Relaxed structures: amorphous C52N27Si21 at 3.079 g/cm³

A learned potential made each cell by melting and quenching, and DFT then relaxed it at 0 K.

A cell of the glass, at a fixed density (C51N26Si21), relaxed in r2SCAN+rVV10:
98
Lattice="9.4535 0 0 0 9.4535 0 0 0 9.4535" pbc="T T T"
Si 8.841 5.575 0.135
C 3.983 2.075 0.194
Si 2.134 6.839 0.433
C 5.179 2.721 0.479
N 3.372 5.655 0.474
C 9.121 2.749 0.725
C 0.083 0.182 0.766
C 1.288 0.989 0.959
Si 6.537 6.721 1.147
N 8.304 6.865 1.139
C 1.015 2.323 1.183
C 7.33 0.639 1.263
C 3.389 1.584 1.311
C 8.901 4.153 1.349
N 2.49 0.542 1.384
C 8.167 1.867 1.605
C 6.525 4.967 1.817
N 1.44 7.557 1.826
C 8.642 0.468 1.912
C 5.138 3.019 1.986
C 7.556 4.084 1.979
C 6.146 0.654 2.123
C 1.516 3.261 2.13
C 5.28 4.49 2.243
C 0.576 4.269 2.319
N 5.4 7.618 2.298
C 3.795 2.416 2.425
Si 9.432 6.816 2.493
C 5.295 9.099 2.47
C 7.53 2.709 2.702
C 2.782 3.478 2.674
Si 2.363 8.794 2.712
C 6.13 2.08 2.809
C 4.332 5.338 2.819
C 4.445 6.8 2.946
C 3.096 4.738 3.223
C 4.172 0.057 3.331
C 0.647 5.257 3.338
Si 8.837 9.213 3.582
C 4.019 1.494 3.703
N 8.536 7.538 3.726
N 1.109 9.436 3.739
C 3.459 7.462 3.798
C 5.289 2.195 4.025
N 8.294 2.762 3.981
C 2.066 5.356 4.13
C 4.23 8.555 4.433
N 7.663 0.333 4.625
N 7.185 5.189 4.555
N 3.008 1.678 4.715
Si 8.807 4.26 4.674
C 2.599 6.713 4.727
N 5.114 3.208 4.847
Si 8.025 6.554 5.054
Si 1.628 0.734 5.152
Si 8.092 1.768 5.541
Si 3.374 3.123 5.497
C 2.109 4.5 5.463
C 4.984 8.389 5.54
Si 6.337 4.206 5.626
C 1.642 7.553 5.621
C 0.009 5.776 5.941
C 3.554 6.398 5.897
Si 6.711 9.031 5.864
N 0.363 1.585 5.967
C 0.652 4.489 6.065
N 2.085 8.796 6.099
C 0.534 7.064 6.244
N 7.57 3.286 6.346
C 3.165 5.15 6.314
C 4.534 7.298 6.418
C 7.517 7.49 6.569
N 7.07 0.934 6.812
C 8.945 7.831 7.01
N 3.935 2.742 7.057
N 5.694 4.89 7.077
Si 0.811 2.139 7.52
C 1.038 3.927 7.518
Si 4.149 4.333 7.581
Si 6.555 6.287 7.687
Si 1.75 8.853 7.781
N 2.047 1.057 7.992
Si 3.681 1.424 8.04
C 9.39 8.641 8.011
N 4.844 0.15 8.143
Si 7.463 3.547 8.063
Si 4.498 7.91 8.223
Si 6.377 0.929 8.303
N 7.694 5.213 8.447
C 1.655 4.794 8.478
C 8.964 2.702 8.668
N 2.83 7.905 8.729
N 6.194 2.604 8.961
C 3.063 4.811 8.985
N 5.774 7.039 9.049
N 0.968 5.851 9.053
C 8.774 9.291 9.127
N 7.388 0.04 9.401

A cell of the glass, at a fixed density (C51N26Si21), relaxed in r2SCAN+rVV10:
98
Lattice="9.4535 0 0 0 9.4535 0 0 0 9.4535" pbc="T T T"
Si 7.129 2.886 0.045
C 3.378 8.966 0.047
Si 5.774 5.505 0.052
N 7.64 9.382 0.117
C 6.631 0.978 0.264
C 0.3 1.826 0.259
C 2.363 3.151 0.305
N 4.685 9.133 0.396
C 1.611 1.994 0.608
C 1.004 8.448 0.571
C 4.205 4.737 0.72
C 9.299 6.148 0.664
C 3.646 3.377 0.81
Si 9.063 0.258 1.003
N 6.51 6.666 1.115
C 0.825 7.065 1.094
C 2.32 9.006 1.133
Si 5.45 8.004 1.46
C 4.219 2.405 1.646
C 6.201 0.965 1.742
C 2.099 1.07 1.662
N 6.697 3.248 1.693
Si 7.985 6.304 1.97
N 4.035 7.314 2.064
C 3.416 1.428 2.191
C 5.64 2.328 2.171
Si 3.874 5.64 2.336
C 2.799 8.034 2.325
C 1.635 6.935 2.351
N 6.208 9.245 2.441
N 8.592 0.759 2.539
N 2.18 5.57 2.522
Si 0.557 1.582 2.877
N 8.495 7.673 2.862
N 0.101 3.268 3.03
Si 7.77 3.539 3.061
N 7.544 5.208 3.229
C 3.755 0.718 3.343
Si 1.291 4.5 3.502
C 5.405 2.475 3.64
Si 7.39 8.745 3.637
C 3.023 8.93 3.656
N 4.751 5.246 3.805
Si 0.423 7.306 3.842
C 4.688 1.294 4.166
N 6.708 2.773 4.245
C 1.615 9.04 4.178
Si 6.345 5.788 4.317
N 2.517 3.525 4.352
N 1.033 1.001 4.492
Si 4.238 3.793 4.549
N 0.53 5.637 4.514
N 6.617 7.468 4.633
C 3.692 8.351 4.889
N 7.687 0.34 5.015
C 1.577 8.084 5.333
Si 1.65 2.482 5.393
C 4.973 0.915 5.536
Si 6.724 1.607 5.508
C 2.744 7.438 5.496
Si 9.233 0.226 5.554
C 0.178 7.927 5.656
C 4.41 9.041 5.796
N 6.644 5.422 6.008
N 0.382 3.427 6.064
Si 0.671 5.107 6.122
N 4.665 3.551 6.242
Si 7.097 7.102 6.27
C 3.078 6.574 6.577
N 2.443 1.784 6.727
N 7.239 2.558 6.823
C 8.928 7.311 6.841
Si 4.164 2.008 6.918
Si 6.231 4.035 6.91
N 0.139 1.088 6.964
C 2.253 5.545 7.019
C 1.514 0.843 7.194
Si 8.885 2.616 7.232
C 4.347 8.554 7.235
C 4.14 7.062 7.343
C 9.183 5.958 7.408
C 6.69 8.24 7.668
C 1.822 9.109 7.771
C 5.586 8.959 7.891
C 9.022 8.181 8.042
C 3.172 8.934 8.169
C 2.468 5.099 8.333
N 4.775 1.721 8.403
C 4.564 6.334 8.444
C 7.777 8.582 8.493
N 6.519 4.259 8.594
C 0.801 8.507 8.565
C 9.201 5.563 8.714
C 5.426 0.598 8.872
C 1.656 4.131 8.996
C 0.284 4.193 8.973
C 3.647 5.434 8.973
C 8.967 2.939 9.114

A cell of the glass, at a fixed density (C53N28Si21), relaxed in r2SCAN+rVV10:
102
Lattice="9.557 0 0 0 9.557 0 0 0 9.557" pbc="T T T"
C 7.176 4.805 0.045
Si 0.632 6.26 0.036
C 7.17 0.606 0.117
N 4.259 1.317 0.224
C 3.403 4.207 0.33
N 8.712 7.131 0.297
C 8.427 2.689 0.486
C 0.312 3.324 0.515
Si 2.794 8.152 0.539
C 8.476 1.07 0.623
C 5.726 4.951 0.606
N 1.964 0.12 0.819
C 0.052 4.729 0.87
Si 5.467 6.827 1.078
N 1.727 6.95 1.062
C 6.262 0.626 1.244
C 8.124 4.779 1.235
C 4.82 0.919 1.395
N 4.13 7.764 1.602
C 7.948 3.418 1.817
C 3.19 4.346 1.757
Si 8.14 6.469 1.8
C 0.682 3.801 1.915
C 5.614 4.19 1.853
N 8.306 0.997 2.045
Si 1.343 0.616 2.33
N 6.659 7.056 2.286
C 7.05 0.856 2.433
C 6.563 3.371 2.359
C 2.052 3.97 2.442
C 4.403 4.374 2.53
C 4.169 1.077 2.642
Si 1.069 7.217 2.582
C 9.131 3.171 2.746
N 0.418 8.767 2.746
C 9.352 1.638 2.791
N 9.253 6.35 3.065
C 2.767 1.262 3.235
Si 3.748 7.914 3.234
C 6.224 2.728 3.582
N 2.289 7.11 3.705
C 3.731 0.178 3.767
C 6.561 1.385 3.77
C 2.322 3.669 3.841
C 4.457 4.346 3.928
Si 6.54 7.023 3.959
N 9.242 1.185 4.126
N 8.966 3.663 4.094
Si 9.105 8.997 4.183
C 2.463 2.331 4.269
N 4.91 7.275 4.285
Si 8.838 5.357 4.375
C 5.479 3.491 4.544
N 7.592 8.243 4.53
C 3.21 4.53 4.607
N 7.152 5.64 4.809
C 6.457 0.895 5.095
C 3.99 0.131 5.238
Si 1.501 7.149 5.237
Si 9.209 2.448 5.264
N 0.525 5.743 5.463
N 0.472 8.481 5.489
C 2.795 2.165 5.61
Si 4.249 7.973 5.697
C 5.824 3.121 5.875
Si 6.827 8.888 5.925
C 3.237 4.467 5.997
C 6.421 1.874 6.082
C 3.543 1.084 6.174
N 2.804 7.309 6.228
Si 6.544 5.482 6.447
N 9.416 1.293 6.538
C 2.846 3.241 6.498
N 5.566 8.006 6.73
N 0.007 3.474 6.762
Si 9.492 9.133 6.947
Si 0.094 5.227 7.005
C 4.062 5.189 6.983
C 5.921 3.829 7.204
C 0.258 2.255 7.35
N 8.057 5.972 7.27
N 7.78 9.02 7.349
C 3.858 1.428 7.533
C 6.781 1.653 7.473
Si 2.881 6.444 7.656
C 3.467 2.903 7.803
C 4.608 4.093 7.879
C 6.749 2.942 8.049
N 1.271 5.861 8.075
C 7.146 0.514 8.158
N 0.795 8.688 8.245
Si 5.046 8.434 8.328
N 0.937 1.9 8.407
C 4.419 0.704 8.625
N 3.523 7.655 8.667
Si 7.521 6.532 8.785
C 2.655 3.321 9.04
C 7.456 3.416 9.081
C 1.39 2.929 9.211
N 6.131 7.454 9.19
Si 0.673 0.362 9.297
C 4.613 4.476 9.315

A cell of the glass, at a fixed density (C51N26Si21), relaxed in r2SCAN+rVV10:
98
Lattice="9.4535 0 0 0 9.4535 0 0 0 9.4535" pbc="T T T"
Si 2.22 0.108 0.09
N 5.036 8.685 0.183
N 6.908 6.574 0.384
C 7.73 3.447 0.457
Si 5.727 5.371 0.507
C 7.738 1.948 0.683
Si 2.559 2.88 0.738
N 2.342 8.088 0.979
N 6.426 3.915 1.101
Si 8.219 7.338 1.124
N 2.922 1.282 1.245
N 4.314 6.052 1.241
Si 4.023 7.717 1.194
Si 6.096 0.093 1.264
Si 0.612 4.984 1.267
N 8.81 3.825 1.383
C 8.472 1.584 1.797
N 2.045 4.211 1.81
N 7.618 8.795 1.805
N 0.058 6.484 1.866
N 5.467 1.482 2.146
C 8.635 0.195 2.214
C 9.016 2.774 2.276
Si 1.32 7.574 2.299
Si 3.334 5.204 2.414
Si 5.834 3.093 2.515
N 4.64 8.615 2.541
Si 3.957 0.818 2.557
C 0.355 9.142 2.75
N 4.526 4.118 3.112
N 2.501 6.574 3.231
C 0.324 2.946 3.44
C 1.234 0.5 3.487
C 1.248 1.908 3.75
C 7.657 5.496 3.887
C 5.534 6.74 3.922
C 6.931 6.733 3.903
C 4.788 8.022 3.959
C 2.362 9.354 4.045
C 6.832 3.078 4.07
C 0.43 4.211 4.08
C 9.043 5.374 4.114
C 2.493 2.189 4.347
C 3.343 0.998 4.354
Si 5.193 5.061 4.403
C 7.557 7.911 4.375
Si 3.026 7.688 4.508
C 6.965 4.427 4.655
C 5.43 9.138 4.718
C 6.82 9.104 4.706
C 0.066 6.486 4.84
C 2.642 3.422 4.911
C 1.564 4.291 4.885
C 8.787 7.656 4.943
C 7.038 2.152 5.095
C 4.555 0.726 5.198
C 7.542 0.795 5.17
N 4.269 5.035 5.81
C 8.703 0.692 5.89
C 0.972 6.284 5.913
C 1.6 5.097 6.048
C 3.485 3.771 6.09
C 7.387 4.214 6.088
C 7.164 2.876 6.285
C 4.765 1.512 6.362
N 0.732 2.526 6.482
Si 9.019 8.493 6.465
C 4.305 2.748 6.746
C 9.351 1.585 6.805
N 0.951 7.348 6.929
C 2.313 4.238 7.04
Si 2.653 7.786 6.974
Si 4.743 5.991 7.163
N 5.597 7.479 7.207
C 7.907 4.677 7.328
N 5.567 0.872 7.362
C 1.469 3.054 7.454
N 8.214 5.985 7.562
C 7.21 2.586 7.669
N 3.318 6.519 7.946
N 3.041 9.159 7.929
Si 4.802 8.916 7.976
C 9.232 1.086 8.134
Si 6.98 7.07 8.146
C 8.161 8.446 8.18
C 6.145 1.799 8.323
N 5.53 4.97 8.265
Si 0.211 6.521 8.312
Si 4.941 3.294 8.352
C 7.837 3.628 8.363
C 8.02 0.387 8.48
Si 2.714 5.072 8.589
C 1.575 2.433 8.705
C 0.88 1.223 8.941
N 1.114 5.382 9.127
N 9.154 7.867 9.195
C 6.96 1.061 9.332
N 3.712 3.845 9.423

A cell of the glass, at a fixed density (C53N28Si21), relaxed in r2SCAN+rVV10:
102
Lattice="9.557 0 0 0 9.557 0 0 0 9.557" pbc="T T T"
C 2.239 7.155 0.012
N 2.287 2.135 0.081
C 4.094 8.578 0.138
C 5.453 8.854 0.129
C 5.744 3.015 0.346
C 8.429 6.648 0.328
C 1.781 3.552 0.428
C 0.208 3.433 0.462
C 5.865 0.665 0.583
C 0.312 6.032 0.589
C 8.353 9.416 0.591
C 9.038 4.732 0.733
C 1.805 8.332 0.736
C 7.342 0.888 0.882
C 3.077 9.077 1.119
C 7.748 2.126 1.353
C 6.775 3.14 1.358
C 3.681 4.532 1.379
C 0.666 8.3 1.449
Si 2.88 1.314 1.475
C 9.186 2.526 1.704
N 2.407 3.951 1.651
C 9.337 9.417 1.791
C 0.336 6.9 1.896
C 5.342 0.73 1.964
C 6.983 4.364 1.997
C 8.406 6.462 2.047
C 0.349 1.241 2.054
C 8.402 4.841 2.096
N 4.41 1.622 2.359
C 4.498 4.692 2.413
C 5.891 5.156 2.433
C 3.517 8.22 2.414
N 1.63 1.251 2.643
C 7.252 7.209 2.69
C 9.287 3.726 2.763
C 7.17 8.599 2.848
C 1.421 6.682 2.914
C 2.754 7.057 2.924
C 6.089 6.412 2.969
C 5.815 9.335 3.023
C 8.437 9.297 3.007
C 4.693 8.302 3.107
Si 1.752 4.141 3.285
C 3.71 4.631 3.649
C 5.023 7.008 3.825
N 1.135 5.724 3.87
C 3.647 6.277 3.926
N 5.897 0.744 4.14
Si 4.58 1.902 4.115
Si 1.808 1.362 4.379
Si 9.2 3.296 4.509
N 4.487 3.609 4.527
Si 8.701 0.472 4.626
N 1.372 2.983 4.586
N 3.373 0.943 4.881
N 0.767 0.229 5.075
N 8.204 2.064 5.104
Si 0.55 5.791 5.444
N 8.873 4.662 5.452
Si 6.171 0.114 5.677
Si 3.053 6.376 5.709
Si 5.537 6.96 5.667
N 7.739 9.136 5.695
Si 4.892 4.138 6.112
N 0.066 7.282 6.131
N 2.585 7.99 6.127
N 7.044 6.53 6.24
N 5.117 8.508 6.215
Si 3.618 9.311 6.152
N 1.931 5.278 6.295
N 4.535 5.792 6.347
Si 1.053 8.65 6.338
Si 7.261 2.318 6.529
N 6.524 3.85 6.483
N 5.814 1.442 6.609
Si 7.685 5.021 6.56
Si 8.086 7.763 6.58
N 3.886 3.297 7.179
Si 2.331 4.015 7.327
N 1.159 2.774 7.375
N 3.355 0.683 7.566
Si 4.585 1.843 7.744
N 0.821 0.054 7.801
N 8.206 1.922 7.914
N 8.557 4.83 8.017
Si 1.894 1.365 8.098
N 7.992 8.431 8.099
Si 9.291 3.219 8.238
Si 8.799 0.342 8.373
C 2.359 4.687 9.031
C 5.403 4.281 9.326
C 6.413 5.243 9.285
C 7.958 5.284 9.284
C 4.42 6.301 9.259
C 5.793 6.521 9.292
C 3.6 7.355 9.272
C 5.354 1.836 9.373
C 1.595 5.982 9.408
C 3.962 4.893 9.503
C 6.327 7.794 9.52
C 7.815 8.01 9.492
